Relaxed point defects in GaAlBeO4 (Pnma)

Each is one defect in a periodic cell, named by the atoms that it adds and removes. Nearby atoms may have rearranged, and its site needn't be the most stable one. Unless it was free, the lattice is the bulk crystal's, which may come from another functional.

One interstitial F atom (Al16Be16FGa16O64, charge -1), loosely relaxed in r2SCAN:
113
Lattice="0 -5.5898 -8.9882 0 5.5898 -8.9882 9.5529 -5.5898 0" pbc="T T T"
Al 2.139 -1.397 -15.785
Al 7.384 -4.192 -15.7
Ga 4.764 -2.796 -15.723
O 0.48 -1.397 -15.029
O 5.71 -4.192 -14.762
O 7.917 -5.691 -14.669
O 7.947 -2.682 -14.674
O 3.176 -2.702 -14.551
O 3.176 -0.093 -14.552
O 5.391 -1.398 -14.484
O 0.949 1.392 -14.45
Be 3.832 -1.398 -13.781
Ga 0.058 -2.774 -13.515
Al 6.935 -1.398 -13.455
Ga 0.057 -0.019 -13.517
Al 2.622 -4.218 -13.449
Be 5.719 -4.202 -13.194
F 1.494 -1.395 -13.134
O 8.634 -6.987 -12.539
O 4.209 -4.222 -12.493
O 6.408 -5.49 -12.416
O 6.387 -2.908 -12.424
O 8.951 -4.199 -12.253
O 3.868 -1.398 -12.209
O 1.789 -3.22 -12.113
O 1.791 0.428 -12.113
Be 0.942 -4.318 -11.493
Be 0.943 1.525 -11.493
Al 2.15 -1.397 -11.381
Ga 4.8 -5.595 -11.238
Al 7.401 -4.195 -11.229
Ga 4.765 -2.808 -11.233
Ga 4.765 0.012 -11.234
Be 8.642 -6.987 -10.97
Be 8.634 -1.398 -10.95
O 5.722 -4.2 -10.264
O 0.635 -1.397 -10.29
O 5.722 1.404 -10.264
O 7.961 -8.273 -10.18
O 7.962 -5.7 -10.18
O 7.948 -2.695 -10.193
O 7.947 -0.099 -10.193
O 0.613 4.192 -10.206
O 3.181 -5.698 -10.066
O 3.18 2.903 -10.065
O 5.404 -6.986 -9.981
O 3.215 -2.698 -10.014
O 5.403 -1.398 -10.003
O 3.216 -0.098 -10.013
O 0.912 -4.229 -9.93
O 0.911 1.434 -9.929
Be 3.855 -6.988 -9.284
Be 3.853 -1.398 -9.276
Al 6.955 -6.988 -8.966
Al 2.615 -4.193 -9.023
Ga 0.018 -2.797 -9.011
Ga 9.536 -2.79 -8.966
Al 6.923 -1.398 -8.994
Ga 0.018 0.003 -9.01
Ga 9.536 -0.005 -8.966
Al 2.614 1.397 -9.023
Be 5.701 -4.199 -8.699
Be 5.701 1.403 -8.699
O 8.544 -1.398 -8.072
O 8.636 -6.987 -8.035
O 4.163 -4.202 -7.987
O 4.163 1.405 -7.987
O 6.384 -8.488 -7.924
O 6.384 -5.488 -7.925
O 6.37 -2.906 -7.933
O 6.37 0.111 -7.933
O 1.628 -5.462 -7.828
O 1.604 -2.894 -7.808
O 1.604 0.099 -7.808
O 1.628 2.667 -7.828
O 8.936 -9.779 -7.727
O 3.842 -6.988 -7.72
O 8.936 -4.194 -7.728
O 3.852 -1.398 -7.704
Be 0.938 -4.194 -7.033
Be 0.938 1.399 -7.033
Al 2.168 -1.397 -6.764
Ga 4.764 -5.59 -6.736
Al 7.384 -4.192 -6.712
Ga 4.774 -2.799 -6.739
Ga 4.773 0.002 -6.739
Be 8.631 -6.986 -6.465
Be 8.547 -1.397 -6.508
O 5.71 -4.194 -5.773
O 0.607 -1.397 -5.767
O 7.948 -5.7 -5.685
O 7.916 -2.693 -5.68
O 3.172 -2.684 -5.551
O 3.171 -0.111 -5.551
O 5.397 -1.398 -5.492
O 0.948 1.404 -5.461
Be 3.858 -1.397 -4.78
Ga 9.548 -8.378 -4.501
Ga 9.548 -5.595 -4.501
Al 2.623 -4.167 -4.462
Al 6.962 -1.397 -4.482
Be 5.721 -4.184 -4.206
O 8.599 -6.987 -3.529
O 4.21 -4.162 -3.506
O 6.387 -5.478 -3.435
O 6.408 -2.895 -3.427
O 8.951 -4.185 -3.265
O 1.561 -2.778 -3.326
O 1.563 -0.015 -3.326
O 3.87 -1.397 -3.216
Ga 4.8 -2.788 -2.25
Al 2.163 -1.397 -2.268
Al 7.401 -4.189 -2.24

One interstitial F atom (Al16Be16FGa16O64, charge +1), loosely relaxed in r2SCAN:
113
Lattice="0 -5.5898 -8.9882 0 5.5898 -8.9882 9.5529 -5.5898 0" pbc="T T T"
Ga 4.749 -2.748 -15.776
Al 7.369 -4.169 -15.699
Al 2.151 -1.352 -15.747
O 5.671 -4.124 -14.787
O 7.931 -5.698 -14.677
O 0.613 -1.36 -14.728
O 7.922 -2.644 -14.646
O 3.155 -0.072 -14.552
O 3.181 -2.657 -14.538
O 5.389 -1.336 -14.527
O 0.895 1.431 -14.446
Be 3.845 -1.355 -13.779
Ga 9.511 -5.538 -13.461
Al 2.615 -4.161 -13.515
Ga 0.037 -2.76 -13.488
Be 5.623 -3.951 -13.27
O 6.766 -4.726 -12.556
O 8.625 -6.977 -12.528
O 4.221 -4.131 -12.473
F 6.229 -2.533 -12.532
O 6.233 -6.032 -12.285
O 1.622 -2.879 -12.298
O 1.608 0.136 -12.305
O 3.838 -1.386 -12.2
O 9.022 -4.115 -12.147
Be 0.919 -4.163 -11.524
Be 0.977 1.44 -11.516
Al 2.138 -1.346 -11.273
Ga 4.7 -5.577 -11.184
Ga 4.764 0.027 -11.247
Ga 4.635 -2.782 -11.12
Be 8.618 -6.986 -10.959
Al 7.556 -4.18 -11.01
Be 8.619 -1.337 -10.959
O 5.731 -4.15 -10.306
O 5.691 1.416 -10.273
O 0.599 4.224 -10.252
O 7.926 -8.253 -10.182
O 7.928 -2.627 -10.176
O 0.602 -1.373 -10.244
O 7.925 -0.073 -10.178
O 7.956 -5.697 -10.143
O 3.154 -0.076 -10.061
O 3.146 2.928 -10.055
O 3.141 -5.661 -10.044
O 0.905 -4.166 -9.96
O 3.111 -2.651 -10.013
O 5.367 -1.381 -9.99
O 5.351 -6.979 -9.948
O 0.935 1.425 -9.946
Be 3.818 -6.979 -9.273
Be 3.808 -1.338 -9.261
Ga 9.525 -11.144 -8.993
Ga 9.528 -8.365 -8.994
Al 6.925 -6.978 -8.959
Al 2.558 -4.171 -8.98
Al 6.926 -1.355 -8.959
Ga 0.031 0.005 -8.966
Al 2.606 1.429 -9.014
Ga 0.031 2.841 -8.977
Be 5.687 -4.162 -8.714
Be 5.692 1.423 -8.707
O 8.616 -6.971 -8.017
O 4.145 -4.159 -8.019
O 8.615 -1.37 -8.027
O 4.148 1.424 -8.004
O 6.372 -8.468 -7.93
O 6.369 -5.448 -7.947
O 6.37 -2.878 -7.946
O 6.361 0.132 -7.923
O 1.58 -5.446 -7.804
O 8.934 -4.163 -7.767
O 1.577 -2.878 -7.798
O 1.606 0.132 -7.792
O 1.605 2.722 -7.794
O 8.908 -9.754 -7.737
O 3.808 -6.946 -7.718
O 3.822 -1.362 -7.712
Be 0.886 -4.162 -7.021
Be 0.923 1.429 -7.034
Ga 4.747 -5.548 -6.766
Al 7.378 -4.16 -6.763
Ga 4.749 -2.773 -6.762
Al 2.158 -1.383 -6.758
Ga 4.761 0.03 -6.742
Be 8.648 -6.975 -6.461
Be 8.649 -1.36 -6.465
O 5.698 -4.167 -5.792
O 7.961 -5.645 -5.717
O 7.961 -2.685 -5.709
O 0.612 -1.368 -5.735
O 3.155 -2.661 -5.571
O 5.388 -1.405 -5.541
O 3.185 -0.072 -5.54
O 0.941 1.429 -5.472
Be 3.853 -1.38 -4.783
Al 6.97 -6.769 -4.596
Al 6.958 -1.567 -4.569
Ga 9.547 -8.346 -4.472
Al 2.59 -4.162 -4.53
Ga 0.025 0.037 -4.497
Be 5.659 -4.183 -4.221
O 8.591 -6.934 -3.539
O 6.369 -5.445 -3.455
O 4.138 -4.174 -3.506
O 6.376 -2.946 -3.455
O 8.938 -4.162 -3.257
O 1.623 -2.861 -3.323
O 1.616 0.147 -3.312
O 3.809 -1.383 -3.213
Ga 4.761 -2.776 -2.254
Al 2.149 -1.382 -2.283
Al 7.37 -4.164 -2.243

One interstitial F atom (Al16Be16FGa16O64, charge +3), loosely relaxed in r2SCAN:
113
Lattice="0 -5.5898 -8.9882 0 5.5898 -8.9882 9.5529 -5.5898 0" pbc="T T T"
Ga 4.69 -2.883 -15.79
Al 2.086 -1.456 -15.76
Al 7.374 -4.202 -15.68
O 5.673 -4.158 -14.749
O 0.603 -1.402 -14.704
O 7.941 -5.664 -14.628
O 7.889 -2.658 -14.63
O 3.163 -2.707 -14.538
O 3.099 -0.15 -14.432
O 0.924 1.396 -14.419
F 5.343 -1.457 -14.26
Be 3.627 -1.463 -13.661
Al 2.608 -4.232 -13.475
Ga 9.534 -2.816 -13.468
Ga 9.545 -5.589 -13.446
Ga 0.025 -2.786 -13.437
Al 6.988 -1.449 -13.317
Be 5.682 -4.2 -13.175
O 8.634 -6.994 -12.492
O 4.153 -4.204 -12.471
O 6.371 -5.486 -12.394
O 6.371 -2.916 -12.379
O 1.612 -2.916 -12.276
O 1.582 0.102 -12.251
O 8.922 -4.183 -12.217
O 3.814 -1.422 -12.151
Be 0.93 -4.204 -11.496
Be 0.885 1.388 -11.484
Ga 4.764 -5.605 -11.236
Al 7.387 -4.218 -11.199
Ga 4.752 -2.817 -11.214
Al 2.155 -1.402 -11.202
Ga 4.763 -0.033 -11.195
Be 8.699 -7.008 -10.954
Be 8.645 -1.417 -10.907
O 5.7 -4.206 -10.259
O 5.707 1.362 -10.256
O 8.002 -8.356 -10.208
O 7.988 -5.74 -10.213
O 0.63 -1.43 -10.195
O 7.942 -0.134 -10.15
O 0.617 4.176 -10.198
O 7.937 -2.706 -10.141
O 5.4 -7.037 -9.968
O 3.195 -5.718 -10.011
O 3.172 -2.72 -10.013
O 3.16 -0.139 -10.023
O 3.171 2.888 -10.001
O 0.935 -4.226 -9.935
O 5.386 -1.435 -9.95
O 0.904 1.378 -9.924
Be 3.851 -7.002 -9.239
Be 3.844 -1.424 -9.243
Al 7.027 -7.272 -9.131
Ga 9.523 -5.614 -8.968
Al 2.595 -4.213 -9.013
Ga 0.057 -2.821 -8.957
Ga 9.53 -2.817 -8.962
Al 6.954 -1.402 -8.959
Ga 9.541 -0.015 -8.959
Al 2.575 1.346 -9.003
Be 5.626 -4.078 -8.736
Be 5.677 1.304 -8.697
O 6.419 -5.607 -8.352
O 8.585 -7.039 -8.03
O 4.183 -4.202 -7.975
O 8.612 -1.412 -7.981
O 4.127 1.34 -7.993
O 6.363 -8.578 -7.948
O 6.398 -2.972 -7.866
O 6.359 0.053 -7.889
O 1.619 -5.506 -7.771
O 1.619 -2.931 -7.77
O 1.568 0.077 -7.783
O 1.582 2.651 -7.777
O 8.938 -9.793 -7.707
O 8.878 -4.212 -7.691
O 3.84 -1.418 -7.679
O 3.866 -6.969 -7.636
O 6.275 -6.136 -7.144
Be 0.924 -4.215 -6.993
Be 0.907 1.357 -7.003
Ga 4.777 -2.75 -6.682
Al 2.153 -1.41 -6.747
Ga 4.762 -0.019 -6.7
Ga 4.465 -5.436 -6.604
Al 7.439 -3.991 -6.568
Be 8.596 -7.016 -6.46
Be 8.625 -1.342 -6.415
O 7.859 -5.688 -5.709
O 5.674 -4.194 -5.744
O 0.57 -1.398 -5.733
O 7.939 -2.613 -5.598
O 3.167 -2.715 -5.519
O 3.148 -0.132 -5.534
O 5.391 -1.392 -5.447
O 0.911 1.382 -5.439
Be 3.836 -1.409 -4.745
Al 2.556 -4.163 -4.419
Al 6.941 -1.384 -4.41
Ga 0.073 -0.03 -4.44
Be 5.68 -4.206 -4.163
O 8.642 -6.983 -3.497
O 4.144 -4.225 -3.465
O 6.371 -5.516 -3.417
O 6.369 -2.924 -3.402
O 8.938 -4.227 -3.257
O 1.592 -2.908 -3.273
O 1.625 0.093 -3.277
O 3.836 -1.421 -3.181
Al 7.39 -4.25 -2.227
Ga 4.745 -2.84 -2.24
Al 2.162 -1.419 -2.226

One interstitial F atom (Al16Be16FGa16O64, atomic moments summing to 0.9 μB), loosely relaxed in r2SCAN:
113
Lattice="0 -5.5898 -8.9882 0 5.5898 -8.9882 9.5529 -5.5898 0" pbc="T T T"
Al 2.143 -1.398 -15.775
Al 7.371 -4.176 -15.727
Ga 4.762 -2.792 -15.724
O 0.499 -1.399 -14.927
O 5.705 -4.188 -14.767
O 7.89 -5.694 -14.7
O 7.955 -2.687 -14.676
O 3.158 -2.686 -14.541
O 5.391 -1.398 -14.483
O 3.16 -0.107 -14.541
O 0.943 1.369 -14.437
Be 3.835 -1.397 -13.767
Ga 9.483 -5.598 -13.574
Al 2.644 -4.223 -13.492
Al 6.943 -1.398 -13.462
Be 5.724 -4.199 -13.201
F 1.385 -1.376 -12.859
O 8.573 -6.987 -12.551
O 4.212 -4.218 -12.501
O 6.403 -5.485 -12.422
O 6.404 -2.911 -12.428
O 8.973 -4.23 -12.258
O 3.88 -1.397 -12.197
O 1.871 -3.217 -12.115
O 1.887 0.433 -12.106
Be 0.928 -4.308 -11.508
Be 0.925 1.516 -11.507
Ga 4.794 -5.593 -11.24
Al 7.4 -4.201 -11.224
Ga 4.794 -2.807 -11.242
Al 2.233 -1.406 -11.227
Ga 4.793 0.012 -11.241
Be 8.636 -6.987 -10.977
Be 8.64 -1.398 -10.956
O 5.722 -4.201 -10.267
O 0.64 -1.397 -10.281
O 5.721 1.406 -10.268
O 7.963 -8.273 -10.184
O 7.964 -5.701 -10.184
O 7.959 -2.699 -10.199
O 7.959 -0.097 -10.198
O 0.618 4.192 -10.215
O 3.178 -5.697 -10.064
O 3.178 2.901 -10.064
O 5.401 -6.986 -9.986
O 3.217 -2.685 -10.012
O 5.416 -1.398 -10.004
O 3.216 -0.111 -10.013
O 0.923 -4.217 -9.945
O 0.923 1.421 -9.944
Be 3.856 -6.988 -9.283
Be 3.897 -1.398 -9.263
Al 6.952 -6.988 -8.971
Al 2.614 -4.198 -9.015
Ga 0.01 -2.798 -9.006
Ga 9.543 -2.792 -8.978
Al 6.936 -1.398 -8.991
Ga 0.011 0.002 -9.005
Ga 9.544 -0.003 -8.98
Al 2.615 1.402 -9.015
Be 5.696 -4.199 -8.704
Be 5.696 1.405 -8.705
O 8.568 -1.397 -8.066
O 8.633 -6.988 -8.036
O 4.16 -4.203 -7.988
O 4.16 1.407 -7.988
O 6.383 -8.487 -7.929
O 6.384 -5.488 -7.929
O 6.371 -2.907 -7.941
O 6.37 0.111 -7.942
O 1.615 -5.473 -7.818
O 1.604 -2.901 -7.809
O 1.605 0.105 -7.809
O 1.615 2.677 -7.818
O 8.937 -9.781 -7.734
O 3.84 -6.987 -7.717
O 8.937 -4.194 -7.735
O 3.859 -1.398 -7.705
Be 0.932 -4.198 -7.033
Be 0.932 1.401 -7.033
Al 2.171 -1.397 -6.777
Ga 4.764 -5.593 -6.738
Al 7.372 -4.209 -6.737
Ga 4.78 -2.8 -6.744
Ga 4.779 0.004 -6.745
Be 8.633 -6.987 -6.469
Be 8.549 -1.399 -6.516
O 5.706 -4.198 -5.779
O 0.616 -1.398 -5.771
O 7.954 -5.698 -5.688
O 7.893 -2.693 -5.708
O 3.168 -2.682 -5.562
O 3.167 -0.109 -5.562
O 5.383 -1.398 -5.495
O 0.941 1.424 -5.451
Be 3.85 -1.395 -4.784
Ga 9.493 -2.785 -4.577
Al 2.648 -4.156 -4.51
Ga 0.006 -2.784 -4.512
Al 6.915 -1.399 -4.476
Ga 0.005 -0.009 -4.511
Be 5.725 -4.187 -4.212
O 8.615 -6.988 -3.535
O 4.212 -4.165 -3.512
O 6.403 -5.475 -3.44
O 6.402 -2.9 -3.433
O 8.97 -4.158 -3.268
O 1.569 -2.801 -3.327
O 1.567 0.004 -3.328
O 3.863 -1.396 -3.22
Ga 4.794 -2.789 -2.252
Al 2.167 -1.396 -2.266
Al 7.4 -4.185 -2.235

One interstitial F atom (Al16Be16FGa16O64, charge +2, atomic moments summing to 0.9 μB), loosely relaxed in r2SCAN:
113
Lattice="0 -5.5898 -8.9882 0 5.5898 -8.9882 9.5529 -5.5898 0" pbc="T T T"
Ga 0.339 -0.156 -17.861
Ga 4.795 -2.8 -15.71
Al 7.329 -4.168 -15.565
Al 2.222 -1.438 -15.648
O 5.688 -4.198 -14.707
O 0.637 -1.377 -14.697
O 7.968 -5.672 -14.643
O 7.962 -2.687 -14.624
O 3.19 -2.688 -14.504
O 5.417 -1.421 -14.464
O 3.203 -0.112 -14.492
O 0.971 1.413 -14.393
Be 3.9 -1.4 -13.728
Al 2.627 -4.185 -13.462
Ga 0.032 -2.767 -13.454
Al 6.95 -1.383 -13.438
Ga 0.022 0.018 -13.441
Be 5.691 -4.181 -13.14
O 8.632 -6.958 -12.494
O 6.398 -5.468 -12.385
O 4.166 -4.186 -12.431
O 6.4 -2.892 -12.376
O 1.624 -2.891 -12.252
O 1.627 0.127 -12.267
O 8.952 -4.168 -12.193
O 3.886 -1.387 -12.166
Be 0.941 -4.178 -11.489
Be 0.941 1.413 -11.487
Ga 4.797 -5.587 -11.199
Al 7.387 -4.196 -11.192
Ga 4.807 -2.785 -11.199
Al 2.21 -1.364 -11.249
Ga 4.82 0.013 -11.207
Be 8.699 -1.523 -10.967
Be 8.656 -6.905 -10.936
O 7.865 -0.083 -10.557
O 5.761 1.425 -10.259
O 7.981 -8.2 -10.187
O 5.723 -4.191 -10.218
O 0.659 -1.348 -10.234
O 0.608 4.187 -10.223
O 7.977 -5.654 -10.127
O 7.941 -2.65 -10.102
O 3.171 -5.687 -10.006
O 3.203 -2.658 -10.022
O 3.214 -0.087 -10.026
O 3.169 2.924 -10.016
O 5.404 -6.988 -9.946
O 0.958 -4.202 -9.887
O 5.444 -1.39 -9.929
O 0.947 1.412 -9.922
Be 3.862 -6.979 -9.234
Be 3.875 -1.367 -9.242
Al 2.7 -4.136 -9.018
Ga 0.094 -2.719 -9.048
Al 2.634 1.405 -8.988
Al 6.967 -6.993 -8.935
Ga 9.545 -2.849 -8.928
Ga 0.024 0.012 -8.945
Al 6.882 -1.559 -8.792
Be 5.716 -4.247 -8.654
Be 5.747 1.384 -8.684
O 8.665 -7.028 -8
O 4.181 -4.196 -7.955
O 8.657 -1.388 -7.994
O 4.198 1.397 -7.973
O 6.449 -8.541 -7.884
O 6.398 -5.522 -7.883
O 6.412 0.063 -7.887
O 6.395 -2.975 -7.841
O 1.618 -2.888 -7.787
O 1.631 0.125 -7.775
O 1.609 2.711 -7.765
O 3.859 -6.995 -7.671
O 1.681 -5.446 -7.685
O 8.945 -4.206 -7.685
O 3.86 -1.4 -7.678
F 8.996 -9.719 -7.501
Be 0.948 1.404 -6.986
Be 1.14 -4.133 -6.919
Ga 4.795 -5.605 -6.701
Al 7.396 -4.211 -6.65
Ga 4.759 -2.81 -6.682
Al 2.183 -1.358 -6.722
Ga 4.757 0.004 -6.702
Be 8.651 -6.992 -6.425
Be 8.655 -1.391 -6.41
O 5.704 -4.198 -5.743
O 0.632 -1.39 -5.718
O 7.967 -5.704 -5.646
O 7.967 -2.672 -5.648
O 3.173 -2.685 -5.522
O 5.401 -1.386 -5.478
O 3.172 -0.103 -5.521
O 0.951 1.412 -5.425
Be 3.865 -1.389 -4.75
Al 2.632 -4.195 -4.454
Ga 0.028 -2.781 -4.466
Al 6.95 -1.361 -4.461
Ga 0.015 0.015 -4.473
Be 5.649 -4.187 -4.2
O 8.637 -6.988 -3.509
O 6.355 -5.451 -3.467
O 4.159 -4.168 -3.445
O 6.352 -2.851 -3.445
O 1.615 -2.882 -3.269
O 1.599 0.118 -3.264
O 8.946 -4.151 -3.222
O 3.857 -1.379 -3.185
Al 7.332 -3.965 -2.367
Al 2.195 -1.391 -2.269
Ga 4.748 -2.783 -2.203
O 8.161 -5.016 -0.423
